Relaxed structures: FrRb4H5

Films of FrRb4H5 with (100) faces were cut to different thicknesses. Each has the bulk's composition, and bare surfaces. Indices refer to the conventional cell of the ordered crystal (Immm). On the cubic axes of the simpler crystal in which Rb and Fr aren't told apart, (100) is of the type {110}. The in-plane lattice was held at the bulk's, and all atoms relaxed.

FrRb4H5 (Immm), relaxed in PBEsol:
{"group": "Immm", "cell": {"a": 4.245, "b": 6.059, "c": 21.295}, "sites": [["Fr", "2a", 0, 0, 0], ["H", "2d", 0, 0.5, 0], ["H", "4j", 0, 0.5, 0.1981], ["H", "4j", 0, 0.5, 0.391], ["Rb", "4i", 0, 0, 0.2029], ["Rb", "4i", 0, 0, 0.3978]]}

FrRb4H5 (Immm), relaxed in r2SCAN:
{"group": "Immm", "cell": {"a": 4.308, "b": 6.145, "c": 21.616}, "sites": [["Fr", "2a", 0, 0, 0], ["H", "2d", 0, 0.5, 0], ["H", "4j", 0, 0.5, 0.1979], ["H", "4j", 0, 0.5, 0.3902], ["Rb", "4i", 0, 0, 0.2031], ["Rb", "4i", 0, 0, 0.3977]]}

The (100) surface of FrRb4H5 (Immm), 4.2 Å film, relaxed in HSE06:
20
Lattice="21.6865 0 0 0 6.1647 0 0 0 15.1223" pbc="T T F"
Fr 10.843 3.082 6.397
Rb 2.151 3.082 6.553
Rb 19.536 3.082 6.553
H 2.178 0 6.717
H 19.509 0 6.717
Rb 6.526 3.082 6.737
Rb 15.161 3.082 6.737
H 6.563 0 6.855
H 10.843 0 6.943
H 15.124 0 6.855
H 0 3.082 8.179
H 4.28 3.082 8.268
H 17.406 3.082 8.268
Rb 4.317 0 8.385
Rb 17.369 0 8.385
H 8.665 3.082 8.405
H 13.021 3.082 8.405
Rb 8.692 0 8.569
Rb 12.994 0 8.569
Fr 0 0 8.725

The (100) surface of FrRb4H5 (Immm), 4.2 Å film, relaxed in PBEsol:
20
Lattice="21.2947 0 0 0 6.0597 0 0 0 15.1223" pbc="T T F"
Fr 10.647 3.03 6.398
Rb 2.113 3.03 6.552
Rb 19.181 3.03 6.552
H 2.135 0 6.733
H 19.16 0 6.733
Rb 6.407 3.03 6.72
Rb 14.888 3.03 6.72
H 6.443 0 6.855
H 14.852 0 6.855
H 10.647 0 6.951
H 0 3.03 8.171
H 4.205 3.03 8.267
H 17.09 3.03 8.267
Rb 4.24 0 8.402
Rb 17.054 0 8.402
H 8.513 3.03 8.389
H 12.782 3.03 8.389
Rb 8.534 0 8.57
Rb 12.761 0 8.57
Fr 0 0 8.724

The (100) surface of FrRb4H5 (Immm), 4.2 Å film, relaxed in r2SCAN:
20
Lattice="21.6109 0 0 0 6.1394 0 0 0 15.1223" pbc="T T F"
Fr 10.805 3.07 6.382
Rb 2.142 3.07 6.52
Rb 19.469 3.07 6.52
H 2.178 0 6.682
H 19.433 0 6.682
Rb 6.504 3.07 6.721
Rb 15.107 3.07 6.721
H 6.55 0 6.831
H 15.061 0 6.831
H 10.805 0 6.942
H 0 3.07 8.18
H 4.256 3.07 8.291
H 17.355 3.07 8.291
Rb 4.302 0 8.401
Rb 17.309 0 8.401
H 8.628 3.07 8.44
H 12.983 3.07 8.44
Rb 8.663 0 8.602
Rb 12.948 0 8.602
Fr 0 0 8.74

The (100) surface of FrRb4H5 (Immm), 6.4 Å film, relaxed in HSE06:
30
Lattice="21.6865 0 0 0 6.1647 0 0 0 17.2445" pbc="T T F"
Fr 10.843 3.082 6.362
H 2.324 0 6.535
H 19.362 0 6.535
H 6.544 0 6.648
H 15.142 0 6.648
Rb 2.227 3.082 6.579
Rb 6.496 3.082 6.622
Rb 15.191 3.082 6.622
Rb 19.459 3.082 6.579
H 10.843 0 6.674
Fr 0 0 8.622
Rb 4.398 0 8.622
Rb 8.698 0 8.622
Rb 12.989 0 8.622
Rb 17.289 0 8.622
H 0 3.082 8.622
H 4.314 3.082 8.622
H 8.569 3.082 8.622
H 13.117 3.082 8.622
H 17.372 3.082 8.622
H 6.544 0 10.596
H 10.843 0 10.57
H 15.142 0 10.596
Rb 6.496 3.082 10.623
Rb 15.191 3.082 10.623
H 2.324 0 10.71
H 19.362 0 10.71
Rb 2.227 3.082 10.666
Rb 19.459 3.082 10.666
Fr 10.843 3.082 10.882

The (100) surface of FrRb4H5 (Immm), 6.4 Å film, relaxed in PBEsol:
30
Lattice="21.2947 0 0 0 6.0597 0 0 0 17.2445" pbc="T T F"
Fr 10.647 3.03 6.424
H 2.282 0 6.564
H 19.013 0 6.564
Rb 2.179 3.03 6.604
Rb 6.373 3.03 6.638
Rb 14.922 3.03 6.638
Rb 19.116 3.03 6.604
H 6.42 0 6.675
H 10.647 0 6.72
H 14.875 0 6.675
Fr 0 0 8.622
Rb 4.31 0 8.622
Rb 8.53 0 8.622
Rb 12.765 0 8.622
Rb 16.984 0 8.622
H 0 3.03 8.622
H 4.232 3.03 8.622
H 8.416 3.03 8.622
H 12.878 3.03 8.622
H 17.063 3.03 8.622
H 10.647 0 10.524
H 6.42 0 10.57
H 14.875 0 10.57
Rb 2.179 3.03 10.64
Rb 6.373 3.03 10.606
Rb 14.922 3.03 10.606
Rb 19.116 3.03 10.64
H 2.282 0 10.681
H 19.013 0 10.681
Fr 10.647 3.03 10.821

The (100) surface of FrRb4H5 (Immm), 6.4 Å film, relaxed in r2SCAN:
30
Lattice="21.6109 0 0 0 6.1394 0 0 0 17.2445" pbc="T T F"
Fr 10.805 3.07 6.362
H 2.323 0 6.519
H 19.288 0 6.519
H 6.524 0 6.639
H 15.087 0 6.639
Rb 2.216 3.07 6.572
Rb 6.471 3.07 6.612
Rb 15.14 3.07 6.612
Rb 19.395 3.07 6.572
H 10.805 0 6.677
Fr 0 0 8.622
Rb 4.383 0 8.622
Rb 8.668 0 8.622
Rb 12.943 0 8.622
Rb 17.228 0 8.622
H 0 3.07 8.622
H 4.293 3.07 8.622
H 8.53 3.07 8.622
H 13.081 3.07 8.622
H 17.318 3.07 8.622
H 6.524 0 10.606
H 10.805 0 10.567
H 15.087 0 10.606
Rb 6.471 3.07 10.633
Rb 15.14 3.07 10.633
H 2.323 0 10.726
H 19.288 0 10.726
Rb 2.216 3.07 10.673
Rb 19.395 3.07 10.673
Fr 10.805 3.07 10.883

The (100) surface of FrRb4H5 (Immm), 8.5 Å film, relaxed in HSE06:
40
Lattice="21.6865 0 0 0 6.1647 0 0 0 19.3668" pbc="T T F"
Fr 10.843 3.082 6.365
Rb 2.214 3.082 6.51
Rb 19.473 3.082 6.51
H 2.319 0 6.567
H 19.367 0 6.567
Rb 6.45 3.082 6.612
Rb 15.237 3.082 6.612
H 6.54 0 6.71
H 15.146 0 6.71
H 10.843 0 6.927
H 0 3.082 8.251
H 8.535 3.082 8.446
H 13.152 3.082 8.446
Rb 4.364 0 8.541
Rb 17.322 0 8.541
H 4.306 3.082 8.463
H 17.38 3.082 8.463
Fr 0 0 8.591
Rb 8.616 0 8.62
Rb 13.07 0 8.62
Rb 2.227 3.082 10.747
Rb 19.46 3.082 10.747
Rb 6.479 3.082 10.825
Fr 10.843 3.082 10.776
Rb 15.207 3.082 10.825
H 2.309 0 10.921
H 6.537 0 10.904
H 15.149 0 10.904
H 19.378 0 10.921
H 10.843 0 11.115
H 0 3.082 12.44
H 4.303 3.082 12.657
H 17.383 3.082 12.657
Rb 4.393 0 12.755
Rb 17.293 0 12.755
H 8.524 3.082 12.799
H 13.162 3.082 12.799
Rb 8.629 0 12.856
Rb 13.057 0 12.856
Fr 0 0 13.002

The (100) surface of FrRb4H5 (Immm), 8.5 Å film, relaxed in PBEsol:
40
Lattice="21.2947 0 0 0 6.0597 0 0 0 19.3668" pbc="T T F"
Fr 10.647 3.03 6.415
H 2.267 0 6.639
H 19.027 0 6.639
Rb 2.165 3.03 6.573
Rb 6.325 3.03 6.62
Rb 14.97 3.03 6.62
Rb 19.13 3.03 6.573
H 6.416 0 6.743
H 14.878 0 6.743
H 10.647 0 6.964
H 0 3.03 8.323
H 8.378 3.03 8.446
H 12.917 3.03 8.446
H 4.233 3.03 8.495
H 17.062 3.03 8.495
Fr 0 0 8.646
Rb 4.289 0 8.594
Rb 8.468 0 8.639
Rb 12.827 0 8.639
Rb 17.005 0 8.594
Rb 2.18 3.03 10.728
Fr 10.647 3.03 10.72
Rb 19.115 3.03 10.728
Rb 6.358 3.03 10.773
Rb 14.937 3.03 10.773
H 2.269 0 10.921
H 6.414 0 10.872
H 14.88 0 10.872
H 19.025 0 10.921
H 10.647 0 11.044
H 0 3.03 12.403
H 4.231 3.03 12.624
H 17.064 3.03 12.624
Rb 4.323 0 12.747
Rb 16.972 0 12.747
H 8.38 3.03 12.727
H 12.915 3.03 12.727
Rb 8.482 0 12.794
Rb 12.812 0 12.794
Fr 0 0 12.952

The (100) surface of FrRb4H5 (Immm), 8.5 Å film, relaxed in r2SCAN:
40
Lattice="21.6109 0 0 0 6.1394 0 0 0 19.3668" pbc="T T F"
Fr 10.805 3.07 6.349
Rb 2.202 3.07 6.512
Rb 19.409 3.07 6.512
H 2.314 0 6.56
H 19.297 0 6.56
Rb 6.417 3.07 6.582
Rb 15.194 3.07 6.582
H 6.527 0 6.685
H 15.084 0 6.685
H 10.805 0 6.939
H 0 3.07 8.294
H 4.293 3.07 8.482
H 8.478 3.07 8.451
H 13.133 3.07 8.451
H 17.318 3.07 8.482
Fr 0 0 8.639
Rb 4.357 0 8.57
Rb 8.59 0 8.642
Rb 13.021 0 8.642
Rb 17.254 0 8.57
Rb 2.216 3.07 10.725
Fr 10.805 3.07 10.728
Rb 19.395 3.07 10.725
Rb 6.448 3.07 10.797
Rb 15.163 3.07 10.797
H 2.327 0 10.916
H 6.512 0 10.884
H 15.099 0 10.884
H 19.284 0 10.916
H 10.805 0 11.072
H 0 3.07 12.428
H 4.278 3.07 12.682
H 17.333 3.07 12.682
Rb 4.389 0 12.785
Rb 17.222 0 12.785
H 8.492 3.07 12.806
H 13.119 3.07 12.806
Rb 8.603 0 12.855
Rb 13.008 0 12.855
Fr 0 0 13.018
